Relaxed crystal structures

Cr2ZnGe (I4/mmm), relaxed in r2SCAN:
{"group": "I4/mmm", "cell": {"a": 3.772, "c": 16.143}, "sites": [["Cr", "4d", 0, 0.5, 0.25], ["Cr", "4e", 0, 0, 0.1201], ["Zn", "4c", 0, 0.5, 0], ["Ge", "4e", 0, 0, 0.3662]]}

Cr2ZnGe (Fm-3m), relaxed in r2SCAN:
{"group": "Fm-3m", "cell": {"a": 6.16}, "sites": [["Cr", "8c", 0.25, 0.25, 0.25], ["Zn", "4a", 0, 0, 0], ["Ge", "4b", 0.5, 0.5, 0.5]]}

Cr2ZnGe (F-43m), relaxed in r2SCAN:
{"group": "F-43m", "cell": {"a": 6.132}, "sites": [["Cr", "4a", 0, 0, 0], ["Cr", "4c", 0.25, 0.25, 0.25], ["Zn", "4b", 0.5, 0.5, 0.5], ["Ge", "4d", 0.75, 0.75, 0.75]]}

Cr2ZnGe (P4/mmm), relaxed in r2SCAN:
{"group": "P4/mmm", "cell": {"a": 3.218, "c": 5.713}, "sites": [["Cr", "2h", 0.5, 0.5, 0.2436], ["Ge", "1a", 0, 0, 0], ["Zn", "1b", 0, 0, 0.5]]}

Cr2ZnGe (P21/m), relaxed in r2SCAN:
{"group": "P2_1/m", "cell": {"a": 4.94, "b": 4.81, "c": 5.053, "beta": 96.21}, "sites": [["Cr", "2e", 0.1462, 0.25, 0.5096], ["Cr", "2e", 0.5448, 0.25, 0.1702], ["Zn", "2a", 0, 0, 0], ["Ge", "2e", 0.6584, 0.25, 0.6757]]}

Cr2ZnGe (P21), no spin, relaxed in r2SCAN:
{"group": "P2_1", "cell": {"a": 5.179, "b": 4.929, "c": 4.003, "beta": 91.39}, "sites": [["Cr", "2a", 0.074, 0.136, 1.0208], ["Cr", "2a", 0.2883, 0.9712, 0.4888], ["Ge", "2a", 0.8004, 0.9586, 0.4929], ["Zn", "2a", 0.5679, 0.194, -0.0018]]}

Cr2ZnGe (I4/mcm), relaxed in r2SCAN:
{"group": "I4/mcm", "cell": {"a": 9.85, "c": 4.868}, "sites": [["Cr", "16k", 0.0752, 0.2323, 0], ["Zn", "4a", 0, 0, 0.25], ["Zn", "4b", 0, 0.5, 0.25], ["Ge", "8h", 0.1685, 0.6685, 0]]}

CrZn2 (P63/mmc), relaxed in r2SCAN:
{"group": "P6_3/mmc", "cell": {"a": 4.953, "c": 8.03}, "sites": [["Cr", "4f", "1/3", "2/3", 0.0657], ["Zn", "2a", 0, 0, 0], ["Zn", "6h", 0.8291, 0.6582, 0.25]]}

Cr2ZnGe (C2/m), relaxed in r2SCAN:
{"group": "C2/m", "cell": {"a": 8.828, "b": 4.971, "c": 14.184, "beta": 102.81}, "sites": [["Zn", "2a", 0, 0, 0], ["Zn", "8j", 0.6342, 0.248, 0.1506], ["Ge", "4i", 0.8844, 0, 0.1596], ["Ge", "2c", 0, 0, 0.5], ["Ge", "4f", 0.25, 0.25, 0.5], ["Cr", "4i", 0.3465, 0, 0.0335], ["Cr", "4i", 0.4118, 0, 0.2289], ["Cr", "4i", 0.4671, 0, 0.3983], ["Cr", "4i", 0.1089, 0, 0.3283], ["Cr", "4i", 0.7676, 0, 0.3221]]}

Cr4Ge3 (C2/m), relaxed in r2SCAN:
{"group": "C2/m", "cell": {"a": 9.178, "b": 5.224, "c": 4.659, "beta": 92.68}, "sites": [["Cr", "4i", 0.1557, 0, 0.4953], ["Cr", "4i", 0.4849, 0, 0.2529], ["Ge", "2a", 0, 0, 0], ["Ge", "4e", 0.25, 0.25, 0]]}

Cr2ZnGe (Pmmn), relaxed in r2SCAN:
{"group": "Pmmn", "origin": 1, "cell": {"a": 6.035, "b": 4.39, "c": 4.409}, "sites": [["Ge", "2a", 0, 0, 0.7169], ["Zn", "2b", 0, 0.5, 0.283], ["Cr", "4f", 0.2505, 0, 0.211]]}

Cr2ZnGe (P63/mmc), relaxed in r2SCAN:
{"group": "P6_3/mmc", "cell": {"a": 4.284, "c": 7.883}, "sites": [["Cr", "4f", "1/3", "2/3", 0.5807], ["Zn", "2c", "1/3", "2/3", 0.25], ["Ge", "2a", 0, 0, 0]]}

Cr2ZnGe (P213), relaxed in r2SCAN:
{"group": "P2_13", "cell": {"a": 6.159}, "sites": [["Cr", "4a", 0.2693, 0.2693, 0.2693], ["Cr", "4a", 0.7696, 0.7696, 0.7696], ["Zn", "4a", 0.5164, 0.5164, 0.5164], ["Ge", "4a", 0.0164, 0.0164, 0.0164]]}

Cr2ZnGe (P213), no spin, relaxed in r2SCAN:
{"group": "P2_13", "cell": {"a": 5.889}, "sites": [["Cr", "4a", 0.2916, 0.2916, 0.2916], ["Cr", "4a", 0.7939, 0.7939, 0.7939], ["Zn", "4a", 0.5344, 0.5344, 0.5344], ["Ge", "4a", 0.0337, 0.0337, 0.0337]]}

Cr2ZnGe (Cmcm), relaxed in r2SCAN:
{"group": "Cmcm", "cell": {"a": 6.702, "b": 5.969, "c": 5.843}, "sites": [["Cr", "8e", 0.2169, 0, 0], ["Zn", "4c", 0, 0.2819, 0.25], ["Ge", "4c", 0, 0.7213, 0.25]]}
